Relaxed point defects in Ba6SrZrB6O18 (R-3)

Each is one defect in a periodic cell, named by the atoms that it adds and removes. Nearby atoms may have rearranged, and its site needn't be the most stable one. Unless it was free, the lattice is the bulk crystal's, which may come from another functional.

One interstitial Sr atom (B12Ba12O36Sr3Zr2, charge +2), loosely relaxed in r2SCAN:
65
Lattice="6.4908 -3.7474 6.4178 -6.4908 -3.7474 6.4178 0 -7.4949 -6.4178" pbc="T T T"
O -0.44 -6.098 -3.053
O -1.162 -8.935 -2.67
O 1.744 -8.008 -2.729
Zr -0.021 -7.584 -1.637
O -1.728 -7.024 -0.557
O 0.462 -9.233 -0.467
O 1.203 -6.322 -0.475
Ba 3.211 -8.5 -0.289
Ba -0.712 -4.229 -0.195
Ba -2.337 -9.791 -0.109
B -2.088 -6.898 0.804
B 0.601 -9.63 0.885
B 1.605 -6.056 0.864
O -6.085 -9.652 1.142
Sr -0.844 -0.712 1.217
O 1.72 -10.298 1.268
O -3.239 -7.492 1.272
O 1.691 -4.758 1.289
O 1.354 -1.434 1.523
O -1.281 -6.129 1.595
O -0.466 -9.389 1.71
O 1.966 -7.112 1.665
O -3.207 -11.303 1.91
O 5.083 -8.233 1.89
O -1.722 -2.952 1.983
B 6.016 -9.198 2.109
B -4.354 -11.896 2.344
O 3.303 -12.295 2.513
Ba -0.721 -11.609 3.01
Ba 3.937 -5.968 2.971
Ba -3.2 -5.148 2.967
B -2.25 -2.133 3.026
Sr -0.006 -7.51 3.226
B 2.238 -12.887 3.425
Ba 0.708 -3.399 3.437
Ba 3.189 -9.868 3.485
Ba -3.945 -9.056 3.481
O -3.314 -2.725 3.939
B 4.345 -3.12 4.107
B -6.027 -5.819 4.344
O 1.712 -12.067 4.469
O 3.2 -3.714 4.545
O -5.092 -6.781 4.563
O 0.456 -5.627 4.739
O -1.975 -7.909 4.787
O -1.361 -13.582 4.927
O 1.268 -8.891 4.858
O -1.704 -10.262 5.165
O 3.225 -7.529 5.182
O -1.73 -4.721 5.183
O 6.073 -5.367 5.312
B -1.615 -8.964 5.589
B 2.074 -8.123 5.65
B -0.61 -5.388 5.566
Ba 0.696 -10.79 6.649
Ba 2.323 -5.233 6.564
Ba -3.219 -6.517 6.742
O -1.216 -8.697 6.929
O -0.47 -5.786 6.918
O 1.714 -7.999 7.011
Zr 0.01 -7.434 8.085
O 1.15 -6.085 9.122
O -1.756 -7.008 9.179
O 0.426 -8.917 9.507
Sr 0.836 -6.812 11.658

One interstitial B atom (B13Ba12O36Sr2Zr2, charge +3), loosely relaxed in r2SCAN:
65
Lattice="6.4908 -3.7474 6.4178 -6.4908 -3.7474 6.4178 0 -7.4949 -6.4178" pbc="T T T"
O -1.224 -8.52 -2.69
O 1.736 -7.843 -2.745
O -0.385 -5.647 -2.644
Zr 0.089 -7.366 -1.592
O 0.562 -9.076 -0.492
O 1.59 -6.2 -0.355
Ba -2.57 -9.631 -0.305
Ba -0.729 -3.909 -0.302
Ba 3.332 -8.584 -0.241
O -1.28 -6.794 -0.137
B 0.52 -9.655 0.797
B 1.312 -6.082 0.938
B -1.834 -6.864 1.121
O 1.626 -10.296 1.283
O -3.069 -7.323 1.37
O 4.594 -11.604 1.53
O -0.653 -9.562 1.493
O -5.929 -9.327 1.581
O 0.871 -4.923 1.646
O 1.306 -1.429 1.583
O -3.244 -11.261 1.819
O 4.889 -8.334 1.979
O 1.235 -7.039 1.955
O -1.691 -2.705 2.041
O -1.112 -6.295 2.233
B -4.389 -11.817 2.31
B 6 -9.02 2.392
B -1.594 -1.387 2.376
B 0.257 -5.958 2.574
Ba -0.722 -11.794 2.905
Ba -3.306 -4.758 2.91
Ba 3.935 -5.99 2.97
Ba 3.314 -10.162 3.423
Ba -4.001 -8.9 3.426
Sr -0.238 -8.39 3.521
Ba 0.696 -3.042 3.603
B 1.614 -13.489 4.013
B -6.045 -5.795 4.038
O 0.418 -5.843 4.011
B 4.367 -3.086 3.962
O 1.719 -12.197 4.445
O 3.196 -3.685 4.354
O -5.009 -6.53 4.551
O -1.374 -13.551 4.803
O 5.815 -5.48 4.769
O -4.537 -3.326 4.795
O 1.523 -9.039 4.891
O -1.545 -10.232 5.02
O -2.14 -7.933 4.982
O -1.428 -4.58 4.957
B -0.473 -5.507 5.128
O 3.314 -7.463 5.156
B 2.237 -8.148 5.641
B -1.725 -9.034 5.68
Sr 0.018 -14.903 6.387
O -0.191 -6.076 6.357
Ba -3.191 -6.116 6.551
Ba 0.72 -10.839 6.676
Ba 2.615 -5.182 6.659
O -1.315 -8.89 7.005
O 1.837 -7.977 6.976
Zr 0.018 -7.516 7.927
O -1.704 -6.94 9.014
O 0.461 -9.162 9.097
O 1.192 -6.253 9.092

O in place of one Ba atom (B12Ba11O37Sr2Zr2, charge -2), loosely relaxed in r2SCAN:
64
Lattice="6.4908 -3.7474 6.4178 -6.4908 -3.7474 6.4178 0 -7.4949 -6.4178" pbc="T T T"
B -0.334 -5.495 -4.133
O -1.244 -8.679 -2.849
O -0.354 -5.82 -2.755
O 1.726 -7.962 -2.72
Zr -0.005 -7.55 -1.637
O 0.393 -9.219 -0.473
O 1.344 -6.315 -0.472
O -1.593 -7.074 -0.421
Ba -0.581 -4.231 -0.322
Ba -2.623 -9.684 -0.2
Ba 3.252 -8.592 -0.236
Sr 6.466 -11.193 0.009
B 1.708 -5.856 0.797
B 0.427 -9.52 0.915
B -2.043 -6.812 0.902
O 1.673 -4.579 1.167
O -3.269 -7.289 1.294
O 4.443 -11.813 1.39
O 1.536 -10.092 1.444
O 1.358 -1.393 1.538
O -5.649 -9.438 1.594
O 2.071 -6.95 1.607
O -0.688 -9.249 1.667
O 5.067 -8.732 1.673
O -1.246 -6.036 1.699
O -1.643 -2.884 1.909
O -3.15 -11.329 1.965
B -1.666 -1.559 2.24
B -4.343 -11.874 2.358
Ba -3.288 -4.82 2.92
Ba -0.52 -11.579 2.979
O 2.475 -6.702 3.006
Sr 0.156 -7.427 3.299
Ba 3.31 -10.071 3.407
Ba 0.684 -3.373 3.381
Ba -3.844 -8.997 3.494
B 1.627 -13.518 4.131
B -6.096 -5.873 4.099
O -5.046 -6.681 4.501
O 3.143 -3.259 4.459
O 1.765 -12.233 4.598
O -1.881 -7.819 4.721
O -1.243 -13.456 4.854
O 1.26 -9.095 4.859
O 5.834 -5.582 4.937
O 0.588 -5.505 4.88
O -4.561 -3.375 4.906
O -1.738 -10.198 5.108
O -1.573 -4.509 5.166
O 3.419 -8.203 5.42
B -1.583 -8.896 5.526
B 2.11 -8.428 5.706
Ba 3.094 -5.552 5.739
B -0.499 -5.223 5.653
Ba -3.183 -6.351 6.674
Ba 0.526 -10.834 6.768
O -1.199 -8.623 6.837
O 1.627 -7.962 6.938
O -0.523 -5.68 6.976
Zr -0.048 -7.443 8.073
O -1.723 -6.813 9.111
O 0.437 -9.112 9.211
O 1.236 -6.252 9.225
B -2.108 -6.641 10.434

O in place of one Ba atom (B12Ba11O37Sr2Zr2, charge +1, atomic moments summing to 0.9 μB), loosely relaxed in r2SCAN:
64
Lattice="6.4908 -3.7474 6.4178 -6.4908 -3.7474 6.4178 0 -7.4949 -6.4178" pbc="T T T"
O -1.263 -8.755 -2.731
O 1.727 -7.999 -2.714
O -0.386 -5.83 -2.736
Zr 0.001 -7.547 -1.613
O 0.533 -9.245 -0.528
O -1.645 -7.081 -0.438
O 1.291 -6.274 -0.445
Ba -0.77 -4.283 -0.262
Ba -2.644 -9.722 -0.242
Ba 3.236 -8.323 -0.097
Sr 6.423 -11.209 0.088
B 0.517 -9.646 0.825
B -2.114 -6.85 0.884
B 1.614 -5.867 0.854
O 1.592 -4.557 1.199
O 1.58 -10.374 1.292
O -3.32 -7.369 1.269
O 1.285 -1.42 1.549
O 4.498 -11.737 1.552
O -5.781 -9.423 1.562
O -0.563 -9.302 1.593
O -1.345 -6.045 1.684
O 4.985 -8.593 1.803
O 1.95 -6.821 1.759
O -3.223 -11.338 1.904
O -1.766 -2.849 1.955
B -4.391 -11.897 2.348
B 6.076 -9.191 2.324
B -1.676 -1.54 2.361
Ba -0.624 -11.56 2.932
Ba -3.322 -4.885 2.965
Sr 0.028 -7.442 3.238
Ba -3.928 -9.011 3.432
Ba 0.57 -3.341 3.377
Ba 3.288 -10.11 3.454
B 1.564 -13.549 4.071
O 4.42 -5.364 4.069
O 1.715 -12.258 4.505
O -5.201 -6.635 4.589
O -1.99 -7.78 4.673
O 4.025 -4.138 4.721
O 1.215 -9.019 4.764
O 5.665 -5.715 4.768
O 0.602 -5.539 4.778
O -1.387 -13.337 4.928
O -4.693 -3.397 4.88
O -1.786 -10.158 5.029
O -1.573 -4.557 5.116
O 3.273 -7.918 5.305
B -1.68 -8.863 5.461
B 2.022 -8.312 5.619
B -0.497 -5.284 5.556
Ba -3.254 -6.322 6.631
Ba 0.533 -10.855 6.671
Ba 2.504 -5.411 6.697
O -1.323 -8.611 6.793
O 1.549 -8.027 6.918
O -0.466 -5.755 6.889
Zr -0.132 -7.503 7.983
O 0.372 -9.227 9.091
O -1.739 -6.761 9.139
O 1.195 -6.304 9.148
B 0.354 -9.707 10.341
B -1.819 -6.75 10.478

O in place of one Sr atom (B12Ba12O37SrZr2, charge -2), loosely relaxed in r2SCAN:
64
Lattice="6.4908 -3.7474 6.4178 -6.4908 -3.7474 6.4178 0 -7.4949 -6.4178" pbc="T T T"
O 1.744 -7.855 -2.673
O -0.526 -5.805 -2.705
O -1.181 -8.821 -2.639
Zr 0.005 -7.492 -1.613
O 0.482 -9.172 -0.459
O -1.707 -7.036 -0.468
O 1.249 -6.222 -0.502
Ba -0.661 -4.101 -0.253
Ba -2.613 -9.715 -0.189
Ba 3.254 -8.673 -0.232
B 1.605 -6.008 0.834
B 0.495 -9.624 0.873
B -2.07 -6.809 0.87
O 1.548 -10.379 1.308
O -3.242 -7.335 1.343
O 1.776 -4.727 1.284
O 1.86 -7.106 1.62
O -1.254 -6.008 1.633
O -0.594 -9.333 1.657
O -5.791 -9.152 1.724
O 4.284 -11.712 1.839
O 1.527 -1.656 1.781
O 4.925 -8.333 1.921
O -3.163 -11.303 1.961
O -1.749 -2.841 2.014
B -4.299 -11.933 2.432
B 6.025 -9.028 2.387
B -1.709 -1.542 2.471
Ba 3.836 -5.947 2.842
Ba -0.583 -11.644 2.929
Ba -3.231 -4.84 2.927
Sr -0.016 -7.495 3.204
Ba 3.25 -10.117 3.501
Ba -3.915 -9.011 3.493
Ba 0.64 -3.366 3.473
B -5.969 -5.868 3.981
B 4.353 -3.024 3.973
B 1.681 -13.556 4.095
O 3.196 -3.633 4.411
O 1.741 -12.251 4.539
O 5.782 -5.446 4.515
O -5.035 -6.61 4.593
O -1.457 -13.332 4.663
O 1.257 -8.938 4.766
O -1.912 -7.862 4.776
O 0.645 -5.676 4.756
O -4.338 -3.381 4.771
O 3.262 -7.636 5.037
O -1.754 -10.244 5.104
O -1.477 -4.592 5.111
B 2.085 -8.147 5.522
B -0.425 -5.353 5.544
B -1.62 -8.958 5.551
O 5.512 -5.376 5.954
Ba 2.787 -5.25 6.537
Ba 0.613 -10.896 6.616
Ba -3.233 -6.265 6.631
O -1.229 -8.739 6.886
O 1.74 -7.93 6.87
O -0.418 -5.785 6.886
Zr 0.03 -7.465 7.999
O 0.557 -9.258 9.057
O -1.702 -7.071 9.064
O 1.204 -6.294 9.188

O in place of one Sr atom (B12Ba12O37SrZr2, charge +3, atomic moments summing to 0.9 μB), loosely relaxed in r2SCAN:
64
Lattice="6.4908 -3.7474 6.4178 -6.4908 -3.7474 6.4178 0 -7.4949 -6.4178" pbc="T T T"
B -0.348 -5.604 -3.97
O 1.25 -7.97 -3.071
O -1.383 -8.831 -2.585
O -0.501 -5.839 -2.619
Zr -0.016 -7.563 -1.497
O 0.562 -9.267 -0.481
O 1.288 -6.314 -0.472
O -1.729 -7.045 -0.413
Ba -2.583 -9.721 -0.213
Ba -0.686 -4.249 -0.245
O 0.313 -1.067 -0.244
Ba 3.368 -8.671 -0.116
B 0.522 -9.662 0.88
B -2.074 -6.849 0.946
B 1.675 -6.003 0.86
O 1.745 -4.687 1.25
O 1.559 -10.391 1.392
O -3.233 -7.393 1.437
O -3.728 -11.3 1.571
O -0.596 -9.333 1.611
O 4.497 -11.69 1.725
O 2.006 -7.05 1.681
O -1.258 -6.034 1.694
O -5.655 -9.874 1.83
O 5.303 -8.529 1.788
O -1.571 -2.77 1.908
B -4.882 -11.038 2.2
B -1.633 -1.524 2.476
Ba -0.624 -11.574 2.966
Ba 3.989 -6.034 2.968
Ba -3.164 -4.845 2.967
Sr 0.073 -7.503 3.263
Ba 3.254 -10.177 3.533
Ba 0.718 -3.379 3.509
Ba -3.778 -8.862 3.71
B 4.359 -3.076 3.983
B 1.489 -13.521 4.097
B -5.844 -5.87 4.066
O 3.243 -3.7 4.477
O -1.451 -13.356 4.646
O 1.673 -12.317 4.627
O -4.862 -6.605 4.597
O 0.576 -5.582 4.809
O 1.342 -9.011 4.879
O 6.035 -5.426 4.912
O -4.792 -3.492 4.929
O -1.81 -7.805 4.968
O -1.751 -10.22 5.081
O 3.299 -7.614 5.101
O -1.596 -4.599 5.202
B -1.547 -8.98 5.63
B 2.152 -8.175 5.607
B -0.51 -5.332 5.604
O -5.974 -3.58 5.926
Ba 2.599 -5.213 6.635
Ba 0.722 -10.976 6.753
Ba -3.249 -6.263 6.8
O -0.456 -5.799 6.948
O -1.131 -8.892 6.975
O 1.789 -7.925 6.95
Zr 0.03 -7.519 7.979
O -1.694 -7.135 9.098
O 0.49 -9.273 9.177
O 1.289 -6.32 9.205

O in place of one Zr atom (B12Ba12O37Sr2Zr, charge -2, atomic moments summing to 1.7 μB), loosely relaxed in r2SCAN:
64
Lattice="6.4908 -3.7474 6.4178 -6.4908 -3.7474 6.4178 0 -7.4949 -6.4178" pbc="T T T"
O -1.894 -9.146 -2.79
O 2.125 -8.174 -2.804
O -0.551 -4.967 -2.77
O -0.75 -6.959 -0.936
O 0.451 -9.808 -0.415
O -2.02 -7.091 -0.439
O 1.935 -5.773 -0.385
Ba -2.387 -9.799 -0.332
Ba 2.969 -8.456 -0.343
Ba -0.482 -4.207 -0.258
Sr 6.45 -11.19 0.053
B 0.491 -9.845 0.949
B -2.217 -6.818 1.036
B 1.855 -5.796 0.977
O -3.379 -7.355 1.394
O 4.539 -11.779 1.51
O 1.356 -1.441 1.482
O 1.587 -10.421 1.562
O -5.964 -9.32 1.584
O 4.834 -8.338 1.602
O 1.751 -4.588 1.628
O -3.127 -11.402 1.666
O -0.578 -9.387 1.698
O 1.948 -6.969 1.693
O -1.318 -6.072 1.655
O -1.732 -2.912 1.651
B -4.227 -11.987 2.26
B 5.933 -8.825 2.283
B -1.839 -1.687 2.268
Ba -0.731 -11.689 3.005
Ba -3.266 -4.732 2.979
Ba 4.054 -6.101 3.063
Sr 0.06 -7.514 3.19
Ba 3.462 -10.28 3.444
Ba -4.118 -9.113 3.503
Ba 0.624 -3.088 3.538
B 1.59 -13.471 4.094
B -5.955 -5.859 4.086
B 4.361 -3.123 4.1
O 1.604 -12.174 4.514
O -4.844 -6.535 4.495
O 3.232 -3.768 4.501
O 1.448 -8.978 4.723
O -1.916 -7.948 4.672
O 0.564 -5.587 4.707
O -1.416 -13.521 4.899
O 5.969 -5.589 4.904
O -4.592 -3.288 4.896
O -1.619 -10.296 5.071
O -1.643 -4.72 5.101
O 3.33 -7.561 5.19
B -1.608 -8.998 5.485
B -0.516 -5.371 5.507
B 2.168 -8.168 5.556
Ba 0.624 -10.823 6.574
Ba -3.213 -6.512 6.608
Ba 2.468 -5.21 6.611
O -1.252 -8.704 6.841
O 1.681 -7.986 6.878
O -0.435 -5.81 6.86
Zr -0.002 -7.508 8.009
O 0.436 -9.199 9.142
O -1.667 -7.045 9.178
O 1.244 -6.27 9.157

O in place of one Zr atom (B12Ba12O37Sr2Zr, charge -4), loosely relaxed in r2SCAN:
64
Lattice="6.4908 -3.7474 6.4178 -6.4908 -3.7474 6.4178 0 -7.4949 -6.4178" pbc="T T T"
Sr 0.005 -7.49 -6.347
O -1.897 -9.312 -2.854
O -0.452 -4.863 -2.857
O 2.256 -8.206 -2.812
O -1.245 -6.973 -0.91
O 0.55 -9.984 -0.423
Ba -2.22 -9.676 -0.35
O 1.914 -5.849 -0.415
Ba 2.984 -8.465 -0.333
Ba -0.555 -4.399 -0.317
O -2.569 -6.96 -0.227
B 0.602 -9.943 0.946
B 1.858 -5.813 0.952
B -2.465 -6.754 1.183
O 4.589 -11.785 1.535
O -5.946 -9.328 1.51
O 4.864 -8.308 1.531
O -1.793 -2.933 1.485
O 1.428 -1.419 1.483
O -3.087 -11.307 1.62
O 1.693 -10.476 1.59
O 1.744 -4.597 1.589
O -0.468 -9.433 1.676
O 1.968 -6.983 1.688
O -1.414 -6.115 1.719
O -3.581 -7.163 1.808
B -4.138 -11.954 2.24
B 5.97 -8.778 2.21
B -1.837 -1.758 2.2
Ba -0.751 -11.693 2.99
Ba 4.087 -6.116 3.016
Sr 0.062 -7.518 3.128
Ba -3.247 -4.626 3.062
Ba 3.555 -10.278 3.485
Ba -4.163 -9.125 3.521
Ba 0.678 -3.083 3.484
B 1.604 -13.428 4.111
B -5.97 -5.853 4.139
B 4.383 -3.139 4.076
O 1.585 -12.119 4.468
O 3.257 -3.798 4.458
O -4.842 -6.47 4.572
O 1.403 -8.961 4.695
O -1.902 -7.982 4.67
O 0.574 -5.604 4.685
O -1.391 -13.564 4.895
O 5.923 -5.627 4.926
O -4.557 -3.203 4.95
O -1.577 -10.323 5.095
O 3.288 -7.545 5.106
O -1.618 -4.73 5.124
B -1.577 -9.02 5.486
B 2.141 -8.153 5.505
B -0.484 -5.372 5.51
Ba 0.72 -10.802 6.59
Ba -3.206 -6.521 6.617
Ba 2.507 -5.185 6.571
O -1.218 -8.716 6.84
O 1.689 -7.971 6.848
O -0.384 -5.81 6.865
Zr 0.029 -7.502 8.014
O -1.66 -7.022 9.142
O 0.441 -9.147 9.2
O 1.259 -6.274 9.178

O in place of one Zr atom (B12Ba12O37Sr2Zr, charge -1, atomic moments summing to 2.6 μB), loosely relaxed in r2SCAN:
64
Lattice="6.4908 -3.7474 6.4178 -6.4908 -3.7474 6.4178 0 -7.4949 -6.4178" pbc="T T T"
O -1.827 -9.15 -2.795
O 2.096 -8.156 -2.806
O -0.543 -4.977 -2.779
O -0.793 -6.962 -0.971
O 0.459 -9.755 -0.42
Ba 2.988 -8.45 -0.353
O -2.049 -7.077 -0.443
O 1.903 -5.782 -0.39
Ba -2.4 -9.809 -0.318
Ba -0.494 -4.206 -0.25
Sr 6.456 -11.192 0.025
B 0.492 -9.827 0.942
B -2.221 -6.815 1.04
B 1.841 -5.814 0.971
O -3.373 -7.353 1.426
O 4.564 -11.769 1.519
O 1.575 -10.433 1.541
O 1.348 -1.438 1.486
O -5.968 -9.321 1.573
O 4.834 -8.356 1.611
O -1.313 -6.068 1.644
O 1.754 -4.603 1.618
O -3.141 -11.401 1.685
O -0.575 -9.377 1.693
O 1.945 -6.979 1.687
O -1.764 -2.905 1.657
B -4.248 -11.979 2.26
B 5.939 -8.835 2.278
B -1.813 -1.675 2.262
Ba -0.706 -11.696 3.007
Ba -3.276 -4.771 2.993
Ba 4.047 -6.085 3.056
Sr 0.062 -7.507 3.215
Ba 3.449 -10.251 3.433
Ba -4.106 -9.085 3.5
Ba 0.641 -3.124 3.549
B 1.609 -13.478 4.084
B -5.966 -5.871 4.094
B 4.359 -3.114 4.094
O 1.633 -12.179 4.498
O -4.856 -6.547 4.509
O 3.225 -3.752 4.498
O 1.443 -8.974 4.72
O -1.929 -7.946 4.687
O 0.575 -5.579 4.716
O -1.416 -13.511 4.893
O 5.952 -5.599 4.905
O -4.573 -3.295 4.89
O -1.633 -10.301 5.079
O -1.63 -4.706 5.109
O 3.334 -7.574 5.191
B -1.615 -9.002 5.494
B -0.506 -5.363 5.519
B 2.165 -8.171 5.558
Ba 0.646 -10.807 6.571
Ba -3.197 -6.52 6.618
Ba 2.469 -5.223 6.602
O -1.258 -8.717 6.848
O 1.683 -7.992 6.881
O -0.427 -5.805 6.868
Zr -0.004 -7.508 8.01
O 0.436 -9.21 9.151
O -1.672 -7.043 9.175
O 1.259 -6.279 9.151

O in place of one B atom (B11Ba12O37Sr2Zr2, charge +1), loosely relaxed in r2SCAN:
64
Lattice="6.4908 -3.7474 6.4178 -6.4908 -3.7474 6.4178 0 -7.4949 -6.4178" pbc="T T T"
O 1.652 -7.91 -2.773
O -1.264 -8.709 -2.743
O -0.607 -5.659 -2.578
Zr 0 -7.535 -1.589
O 0.425 -9.21 -0.488
O -1.698 -6.995 -0.499
O 1.274 -6.304 -0.475
Ba -2.543 -9.75 -0.264
Ba 3.189 -8.621 -0.329
Ba -0.646 -4.146 -0.179
B 0.467 -9.658 0.868
B -2.116 -6.836 0.858
B 1.67 -6.053 0.862
O 1.537 -10.399 1.272
O -3.285 -7.429 1.261
O 1.756 -4.762 1.312
O 4.533 -11.671 1.536
O 1.312 -1.467 1.53
O -5.98 -9.449 1.649
O 2.004 -7.139 1.637
O -0.609 -9.368 1.654
O -1.347 -6.05 1.667
O -3.247 -11.307 1.889
O 4.995 -8.356 1.85
O -1.752 -2.796 1.936
B -4.413 -11.888 2.308
B -1.649 -1.493 2.339
O 6.204 -8.656 2.46
Ba -0.657 -11.676 2.957
Ba 3.883 -5.89 3.02
Ba -3.29 -4.85 2.991
Sr 0.022 -7.49 3.198
Ba 3.255 -10.178 3.408
Ba 0.634 -3.348 3.416
Ba -3.854 -8.99 3.48
B 1.616 -13.506 4.094
B -6.013 -5.943 4.062
B 4.395 -3.049 4.06
O 1.735 -12.199 4.498
O -4.938 -6.666 4.506
O 3.207 -3.586 4.491
O 1.331 -8.966 4.749
O 0.627 -5.62 4.746
O -1.892 -7.91 4.776
O 5.875 -5.665 4.845
O -1.304 -13.509 4.859
O -4.598 -3.327 4.911
O -1.734 -10.287 5.123
O 3.276 -7.587 5.112
O -1.53 -4.612 5.121
B 2.115 -8.161 5.541
B -0.457 -5.352 5.543
B -1.612 -8.994 5.568
Sr 6.419 -3.831 6.373
Ba 0.714 -10.777 6.603
Ba -3.209 -6.402 6.653
Ba 2.54 -5.283 6.665
O -1.246 -8.754 6.911
O 1.704 -7.997 6.89
O -0.416 -5.81 6.883
Zr 0.013 -7.514 8.029
O 0.443 -9.234 9.141
O -1.692 -7.002 9.14
O 1.263 -6.282 9.167

O in place of one B atom (B11Ba12O37Sr2Zr2, charge -1), loosely relaxed in r2SCAN:
64
Lattice="6.4908 -3.7474 6.4178 -6.4908 -3.7474 6.4178 0 -7.4949 -6.4178" pbc="T T T"
O -0.106 -5.565 -4.563
O 1.586 -7.89 -2.751
O -1.332 -8.647 -2.696
O -0.567 -5.666 -2.186
Zr -0.095 -7.397 -1.526
O 0.438 -9.269 -0.483
Ba 3.155 -8.565 -0.374
O 1.357 -6.325 -0.358
O -1.79 -7.193 -0.295
Ba -2.668 -9.734 -0.126
Ba -0.571 -4.108 -0.119
Sr 6.397 -11.204 0.011
B 0.487 -9.676 0.854
O -5.387 -9.362 0.983
B -2.131 -6.824 1.001
B 1.719 -6.077 0.969
O 1.57 -10.399 1.298
O 5.314 -8.432 1.345
O 1.815 -4.785 1.427
O 4.493 -11.712 1.539
O -3.328 -7.246 1.52
O 1.263 -1.47 1.557
O -0.583 -9.384 1.671
O -1.281 -6.007 1.713
O 2.042 -7.168 1.756
O -3.207 -11.466 1.98
O -1.778 -2.806 2.039
B -4.44 -11.923 2.366
B -1.694 -1.488 2.403
Ba -0.636 -11.638 2.956
Ba 4.002 -5.987 2.986
Ba -3.278 -4.855 3.037
Sr -0.013 -7.519 3.219
Ba 3.432 -10.02 3.344
Ba -4.198 -8.914 3.463
Ba 0.592 -3.278 3.525
B 1.648 -13.47 4.042
B 4.359 -3.094 4.025
B -6.032 -5.856 4.121
O 1.796 -12.163 4.415
O 3.184 -3.655 4.456
O -4.958 -6.561 4.589
O 1.429 -8.911 4.685
O -2.031 -7.906 4.733
O -1.364 -13.524 4.802
O 0.54 -5.61 4.759
O -4.594 -3.306 4.843
O 5.853 -5.587 4.889
O -1.721 -10.267 5.09
O 3.326 -7.507 5.157
O -1.595 -4.576 5.184
B -1.675 -8.971 5.516
B 2.161 -8.113 5.521
B -0.52 -5.325 5.576
Ba 0.76 -10.708 6.55
Ba -3.223 -6.403 6.727
Ba 2.511 -5.242 6.661
O -1.254 -8.697 6.849
O 1.692 -7.961 6.856
O -0.452 -5.783 6.912
Zr 0.014 -7.497 8.009
O -1.71 -7.071 9.113
O 1.247 -6.258 9.121
O 0.427 -9.189 9.179

O in place of one B atom (B11Ba12O37Sr2Zr2, charge -3), loosely relaxed in r2SCAN:
64
Lattice="6.4908 -3.7474 6.4178 -6.4908 -3.7474 6.4178 0 -7.4949 -6.4178" pbc="T T T"
O 1.599 -7.893 -2.752
O -1.329 -8.632 -2.725
O -0.53 -5.634 -2.25
Zr -0.092 -7.357 -1.582
O 0.381 -9.243 -0.503
O 1.329 -6.263 -0.389
Ba 3.142 -8.479 -0.342
O -1.724 -7.128 -0.287
Ba -2.62 -9.688 -0.227
Ba -0.606 -4.11 -0.168
Sr -6.456 -11.156 0.063
B 0.444 -9.676 0.821
O -4.78 -9.636 0.948
B -2.098 -6.775 1.004
B 1.59 -6.011 0.965
O 1.518 -10.426 1.242
O 1.754 -4.704 1.379
O 4.518 -11.689 1.501
O -3.298 -7.179 1.514
O 4.577 -7.957 1.579
O 1.284 -1.503 1.584
O -6.03 -9.435 1.726
O -0.615 -9.396 1.661
O -1.247 -5.964 1.734
O 1.763 -7.077 1.794
O -1.807 -2.781 2.015
O -3.082 -11.72 2.084
B -4.378 -11.996 2.403
B -1.698 -1.46 2.376
Ba 3.914 -6.013 2.941
Ba -0.553 -11.639 2.987
Ba -3.289 -4.878 2.997
Ba 3.537 -9.775 3.176
Sr -0.064 -7.565 3.263
Ba -4.161 -8.952 3.436
Ba 0.584 -3.277 3.537
B 1.652 -13.529 4.01
B -6.065 -5.849 4.141
B 4.379 -3.056 4.085
O 1.729 -12.245 4.434
O 3.167 -3.547 4.494
O -4.993 -6.561 4.612
O 1.381 -9.002 4.72
O -2.043 -7.846 4.754
O 0.572 -5.617 4.759
O -4.551 -3.392 4.763
O -1.322 -13.503 4.872
O 5.829 -5.555 4.912
O -1.705 -10.207 5.017
O 3.289 -7.598 5.181
O -1.565 -4.59 5.162
B -1.674 -8.936 5.501
B 2.119 -8.222 5.551
B -0.497 -5.339 5.571
Ba 2.54 -5.272 6.634
Ba -3.205 -6.392 6.746
Ba 0.436 -11.043 6.78
O -1.279 -8.676 6.838
O 1.667 -8.018 6.882
O -0.441 -5.799 6.903
Zr -0.005 -7.539 8.01
O 1.28 -6.289 9.07
O 0.413 -9.203 9.195
O -1.661 -7.067 9.184

O in place of one B atom (B11Ba12O37Sr2Zr2, charge -2, atomic moments summing to 0.9 μB), loosely relaxed in r2SCAN:
64
Lattice="6.4908 -3.7474 6.4178 -6.4908 -3.7474 6.4178 0 -7.4949 -6.4178" pbc="T T T"
O 1.616 -7.891 -2.753
O -1.333 -8.652 -2.716
O -0.529 -5.658 -2.262
Zr -0.091 -7.377 -1.575
O 0.404 -9.258 -0.499
Ba 3.149 -8.508 -0.354
O 1.34 -6.293 -0.382
O -1.739 -7.145 -0.299
Ba -2.635 -9.7 -0.184
Ba -0.603 -4.137 -0.156
Sr 6.44 -11.199 0.033
B 0.462 -9.675 0.833
O -5.004 -9.573 0.946
B -2.11 -6.802 0.997
B 1.644 -6.039 0.962
O 1.539 -10.414 1.267
O 1.779 -4.736 1.388
O 4.496 -11.696 1.521
O 4.775 -8.038 1.549
O -3.317 -7.22 1.492
O 1.277 -1.48 1.572
O -0.602 -9.385 1.662
O -1.263 -5.999 1.735
O -6.151 -9.434 1.777
O 1.882 -7.116 1.777
O -3.135 -11.578 2.008
O -1.795 -2.793 2.008
B -4.398 -11.954 2.378
B -1.703 -1.476 2.382
Ba 3.963 -6.006 2.946
Ba -0.577 -11.628 2.993
Ba -3.284 -4.869 3.008
Ba 3.492 -9.86 3.243
Sr -0.026 -7.55 3.249
Ba -4.142 -8.928 3.477
Ba 0.591 -3.289 3.511
B 1.638 -13.517 4.048
B -6.055 -5.86 4.131
B 4.369 -3.065 4.062
O 1.725 -12.23 4.476
O 3.174 -3.585 4.484
O -4.983 -6.572 4.596
O 1.383 -9.005 4.737
O -2.028 -7.839 4.744
O -1.337 -13.509 4.849
O 0.562 -5.616 4.757
O -4.569 -3.379 4.804
O 5.832 -5.584 4.903
O -1.722 -10.203 5.033
O 3.287 -7.585 5.159
O -1.57 -4.576 5.172
B -1.671 -8.925 5.503
B 2.125 -8.201 5.55
B -0.5 -5.328 5.572
Ba 2.532 -5.271 6.638
Ba 0.552 -10.894 6.696
Ba -3.217 -6.392 6.729
O -1.269 -8.666 6.839
O 1.676 -7.999 6.883
O -0.436 -5.778 6.911
Zr 0.004 -7.512 8.016
O 1.266 -6.269 9.108
O 0.416 -9.188 9.193
O -1.69 -7.053 9.154
